Relaxed structures: Ni3Ge on SiGe(110)

The contact is strained to fit the semiconductor's face, in one or more orientations, and the learned potential PET-MAD chose the terminations. DFT then relaxed each cell, with the semiconductor's middle held.

A periodic cell with two interfaces (Ge75Ni78Si52), relaxed in r2SCAN:
205
Lattice="7.8412 0 0 0 11.0892 0 0.5058 2.9466 37.5986" pbc="T T T"
Si 1.96 2.772 0
Si 5.881 2.772 0
Ge 0 4.158 0
Ge 3.921 4.158 0
Si 1.96 8.317 0
Si 5.881 8.317 0
Ge 0 9.703 0
Ge 3.921 9.703 0
Ge 1.96 1.386 1.96
Ge 5.881 1.386 1.96
Si 3.921 5.545 1.96
Si 7.841 5.545 1.96
Ge 1.96 6.931 1.96
Ge 5.881 6.931 1.96
Si 3.921 11.089 1.96
Si 7.841 11.089 1.96
Si 1.96 2.772 3.921
Si 5.881 2.772 3.921
Ge 3.921 4.158 3.921
Ge 7.841 4.158 3.921
Si 1.96 8.317 3.921
Si 5.881 8.317 3.921
Ge 3.921 9.703 3.921
Ge 7.841 9.703 3.921
Ge 1.967 1.375 5.847
Si 3.929 11.127 5.811
Ge 5.896 1.404 5.919
Si 7.839 5.535 5.922
Si 3.939 5.563 5.854
Ge 1.959 6.919 5.903
Ge 5.892 6.946 5.909
Si 7.847 11.092 5.875
Ge 3.883 9.765 7.732
Si 2.023 2.78 7.764
Ge 3.962 4.177 7.784
Si 5.847 8.392 7.841
Ge 7.849 9.713 7.835
Ge 7.877 4.093 7.865
Si 1.964 8.323 7.86
Si 5.886 2.734 7.952
Si 4.007 5.557 9.723
Si 3.83 11.086 9.712
Si 7.923 11.149 9.757
Ge 1.962 1.572 9.854
Ge 5.841 1.307 9.968
Ge 2.091 7.065 9.96
Si 0.363 4.9 10.112
Ge 5.705 7.568 10.102
Ni 5.878 5.427 10.966
Ni 7.849 6.847 11.167
Ge 3.972 9.226 11.245
Ge 4.128 3.688 11.413
Ni 1.691 3.41 11.53
Ni 1.256 10.397 11.561
Ge 7.127 3.751 11.977
Ge 7.39 8.837 12.121
Ni 2.115 7.939 12.188
Ni 5.733 1.943 12.286
Si 1.79 5.598 12.284
Si 7.301 11.444 12.385
Si 1.878 1.269 12.557
Ni 5.542 10.07 12.928
Si 6.094 6.265 13.051
Ni 2.897 10.165 13.323
Ni 8.004 2.359 13.547
Ge 4.122 4.447 13.735
Ni 0.325 6.393 13.734
Ge 4.19 11.974 13.732
Ge 4.056 8.16 13.774
Ni 0.481 10.005 13.991
Ni 6.603 4.414 14.324
Ni 2.662 6.308 14.314
Ni 6.459 8.185 14.32
Ni 2.486 2.605 14.368
Ni 6.478 11.772 14.519
Ni 4.931 2.656 15.072
Ge 0.997 4.423 15.14
Ni 4.954 6.269 15.098
Ge 1.027 8.081 15.226
Ni 4.776 9.991 15.216
Ge 0.973 11.922 15.308
Ni 3.311 4.457 15.944
Ni 7.25 2.6 15.988
Ni 7.239 6.318 15.989
Ni 3.342 8.097 16.05
Ni 3.322 11.866 15.97
Ni 7.137 9.959 16.074
Ni 1.731 9.989 16.546
Ge 5.705 4.442 16.714
Ni 1.764 6.274 16.704
Ge 5.681 8.147 16.746
Ni 1.774 2.609 16.776
Ge 5.663 11.828 16.791
Ni 4.16 2.616 17.472
Ni 8.047 4.45 17.501
Ni 4.144 6.255 17.505
Ni 8.05 8.155 17.526
Ni 4.064 10.002 17.552
Ni 8.022 11.819 17.558
Ni 6.469 2.591 18.319
Ge 2.567 4.452 18.285
Ni 6.469 6.301 18.301
Ge 2.541 8.15 18.329
Ge 2.545 11.827 18.298
Ni 6.452 9.986 18.4
Ni 0.994 6.324 19.04
Ni 1.026 9.987 19.043
Ni 0.962 2.572 19.086
Ni 4.918 4.438 19.082
Ni 4.885 8.149 19.074
Ni 4.885 11.836 19.088
Ni 3.322 2.599 19.798
Ge 7.255 4.447 19.808
Ni 3.33 6.299 19.839
Ge 7.263 8.146 19.838
Ni 3.33 9.984 19.907
Ge 7.255 11.834 19.878
Ni 1.723 4.455 20.556
Ni 5.673 6.321 20.613
Ni 1.787 11.833 20.649
Ni 5.663 2.558 20.654
Ni 1.771 8.143 20.676
Ni 5.655 9.999 20.726
Ni 8.037 2.601 21.419
Ge 4.083 4.443 21.372
Ni 8.033 6.294 21.366
Ge 4.113 8.144 21.418
Ni 8.061 9.995 21.41
Ge 4.131 11.838 21.404
Ni 2.561 2.676 22.11
Ni 6.438 4.435 22.074
Ni 2.514 6.23 22.148
Ni 6.492 8.14 22.155
Ni 6.5 11.83 22.231
Ni 2.539 9.965 22.29
Ge 0.987 4.442 22.943
Ni 4.873 6.28 22.932
Ge 0.977 11.88 22.946
Ni 4.891 2.606 23.017
Ge 0.955 8.141 22.996
Ni 4.945 9.956 23.151
Ni 3.28 11.925 23.631
Ni 7.229 6.207 23.67
Ni 3.293 8.009 23.725
Ni 7.257 2.66 23.768
Ni 3.336 4.475 23.791
Ni 7.336 9.934 23.788
Ge 5.665 4.48 24.319
Ge 5.807 7.951 24.416
Ni 1.779 2.653 24.514
Ni 1.662 6.347 24.546
Ge 5.772 11.864 24.463
Si 3.293 9.97 24.73
Ni 1.372 8.828 25.421
Ni 7.726 4.43 25.57
Si 2.151 4.548 25.747
Ge 3.684 6.833 25.747
Ni 5.423 9.816 25.717
Ge 3.588 12.996 25.744
Ni 1.898 11.349 25.786
Ni 5.851 2.64 25.933
Si 7.669 10.519 25.926
Si 8.046 12.992 25.91
Ge 7.685 6.738 26.001
Ni 4.396 4.618 26.286
Si 4.352 8.565 27.516
Si 6.421 4.61 27.562
Ge 2.396 9.946 27.635
Si 0.498 8.341 27.731
Si 4.585 2.854 27.857
Ge 6.466 9.792 27.92
Ge 8.201 3.003 28.008
Ge 2.58 4.172 28.078
Si 6.366 5.752 29.639
Ge 4.47 7.227 29.622
Ge 0.549 7.041 29.75
Si 2.397 11.24 29.714
Si 2.561 5.769 29.804
Si 6.38 11.189 29.839
Ge 4.431 12.546 29.785
Ge 0.446 12.594 29.902
Si 4.435 2.932 31.705
Ge 2.493 4.337 31.728
Ge 6.366 4.369 31.654
Si 0.52 8.462 31.701
Si 4.423 8.475 31.689
Ge 2.469 9.867 31.701
Si 0.497 2.987 31.755
Ge 6.388 9.816 31.768
Si 2.466 5.719 33.678
Si 6.387 5.719 33.678
Ge 0.506 7.105 33.678
Ge 4.426 7.105 33.678
Si 2.466 11.263 33.678
Si 6.387 11.263 33.678
Ge 0.506 12.65 33.678
Ge 4.426 12.65 33.678
Si 0.506 2.947 35.638
Si 4.426 2.947 35.638
Ge 2.466 4.333 35.638
Ge 6.387 4.333 35.638
Si 0.506 8.491 35.638
Si 4.426 8.491 35.638
Ge 2.466 9.877 35.638
Ge 6.387 9.877 35.638

A periodic cell with two interfaces (Ge59Ni66Si41), relaxed in r2SCAN:
166
Lattice="3.9206 5.5446 0 -7.8412 5.5446 0 0.5255 0.6723 39.4488" pbc="T T T"
Si -1.96 2.772 0
Si 1.96 2.772 0
Ge -3.921 4.158 0
Ge 0 4.158 0
Si -1.96 8.317 0
Ge -3.921 9.703 0
Si -3.921 5.545 1.96
Si 0 5.545 1.96
Si 3.921 5.545 1.96
Ge -5.881 6.931 1.96
Ge -1.96 6.931 1.96
Ge 1.96 6.931 1.96
Si -1.96 2.772 3.921
Si 1.96 2.772 3.921
Ge -3.921 4.158 3.921
Ge 0 4.158 3.921
Si -1.96 8.317 3.921
Ge -3.921 9.703 3.921
Si -0.023 5.549 5.838
Ge -1.973 6.936 5.848
Si -3.897 5.531 5.921
Si 3.911 5.561 5.874
Ge -5.859 6.914 5.895
Ge 1.933 6.912 5.88
Ge -0.023 4.065 7.697
Si -1.996 8.397 7.732
Si 1.975 2.779 7.846
Ge -3.937 9.759 7.846
Si -1.99 2.697 7.883
Ge -3.915 4.158 7.903
Si -0.128 5.412 9.637
Ge -1.948 6.944 9.574
Si -3.883 11.107 9.837
Ge 1.84 6.751 9.94
Ni -2.821 3.72 9.96
Ge -6.276 7.441 10.077
Si -3.737 5.668 10.676
Ge -0.987 8.826 11.112
Ge -0.226 3.335 11.16
Ni -5.847 5.447 11.607
Ni -4.514 7.577 11.633
Ni -2.299 2.369 11.939
Ge -3.944 9.794 11.874
Ni 0.02 5.52 11.962
Ni -2.168 6.913 11.979
Si -2.121 4.611 12.268
Si -6.042 7.192 13.201
Si -0.231 7.437 13.169
Ni -7.414 5.626 13.697
Ni -5.024 9.011 13.829
Ge -1.277 1.799 14.024
Ni -3.048 3.542 14.011
Ni -1.371 5.785 14.038
Ge 0.749 4.61 14.1
Ge -5.17 4.673 14.126
Ge -3.212 7.406 14.092
Ni 0.703 2.461 15.15
Ni -5.136 6.747 15.345
Ni -1.221 8.1 15.284
Ni 2.681 5.338 15.401
Ni 0.706 6.725 15.359
Ni -3.193 9.459 15.429
Ni -1.194 3.898 15.489
Ni -3.206 5.362 15.506
Ni -1.222 1.843 16.688
Ge -3.185 3.243 16.712
Ni -5.167 4.632 16.7
Ni 0.753 4.601 16.677
Ge -7.116 6.006 16.709
Ge -1.224 6.009 16.719
Ni -3.167 7.42 16.735
Ge -5.15 8.789 16.709
Ni 0.74 2.535 17.965
Ni -1.218 3.928 18.042
Ni -3.193 5.31 18.044
Ni 2.7 5.312 18.021
Ni -5.152 6.702 17.991
Ni 0.735 6.692 17.996
Ni -1.205 8.102 17.991
Ni -3.18 9.486 18.041
Ge -1.218 1.846 19.301
Ni -3.186 3.225 19.314
Ge -5.153 4.629 19.325
Ge 0.737 4.617 19.308
Ni -7.1 6.024 19.325
Ni -1.222 6.023 19.308
Ge -3.19 7.402 19.31
Ni -5.154 8.77 19.311
Ni 0.739 2.548 20.627
Ni -1.22 3.927 20.618
Ni -3.193 5.323 20.616
Ni 2.693 5.308 20.62
Ni -5.144 6.709 20.642
Ni 0.744 6.697 20.617
Ni -1.239 8.097 20.613
Ni -3.199 9.475 20.639
Ni -1.21 1.839 21.91
Ge -3.188 3.238 21.864
Ni -5.167 4.634 21.932
Ni 0.747 4.612 21.926
Ge -7.109 6.007 21.942
Ge -1.224 6.013 21.856
Ni -3.2 7.405 21.949
Ge -5.146 8.777 21.942
Ni -1.213 3.92 23.198
Ni -3.185 5.314 23.184
Ni 0.752 6.701 23.197
Ni -1.221 8.089 23.184
Ni 0.751 2.523 23.28
Ni 2.714 5.295 23.26
Ni -5.168 6.709 23.299
Ni -3.202 9.477 23.307
Ge -1.19 1.825 24.435
Ni -3.144 3.227 24.443
Ni -1.199 5.996 24.413
Ge 0.757 4.613 24.461
Ge -5.185 4.654 24.491
Ge -3.25 7.432 24.506
Ni -7.151 5.991 24.731
Ni -5.204 8.819 24.714
Ni -3.149 5.343 25.7
Ni -1.23 8.077 25.682
Ni -1.182 3.961 25.906
Ni 0.77 6.696 25.852
Ni -5.145 6.727 26.034
Ni -3.27 9.352 26.143
Ni 0.7 2.529 26.204
Ni 2.698 5.333 26.26
Si -3.287 3.307 26.702
Si -1.326 6.121 26.687
Si -1.33 1.989 27.189
Si -5.125 8.665 27.241
Ge -6.966 5.819 27.323
Ge 0.7 4.767 27.466
Si -1.709 8.916 27.711
Ge -4.202 5.422 27.762
Ge -1.454 1.886 29.618
Si 0.494 6.041 29.612
Ge -5.315 7.877 29.646
Si -7.174 6.329 29.685
Ge -1.438 7.538 29.658
Si -3.487 6.324 29.812
Si -1.478 3.397 31.531
Si 2.514 3.564 31.648
Ge -3.419 4.801 31.636
Ge 0.473 4.792 31.633
Si -1.429 8.941 31.623
Ge -3.317 10.411 31.595
Ge -1.446 2.046 33.534
Si -7.29 6.238 33.56
Si -3.399 6.208 33.578
Si 0.502 6.207 33.57
Ge -5.334 7.635 33.554
Ge -1.442 7.591 33.587
Si -1.435 3.445 35.528
Ge -3.395 4.831 35.528
Ge 0.526 4.831 35.528
Si -5.355 8.989 35.528
Si -1.435 8.989 35.528
Ge -3.395 10.375 35.528
Ge -1.435 2.058 37.488
Si -7.316 6.217 37.488
Si -3.395 6.217 37.488
Si 0.526 6.217 37.488
Ge -5.355 7.603 37.488
Ge -1.435 7.603 37.488
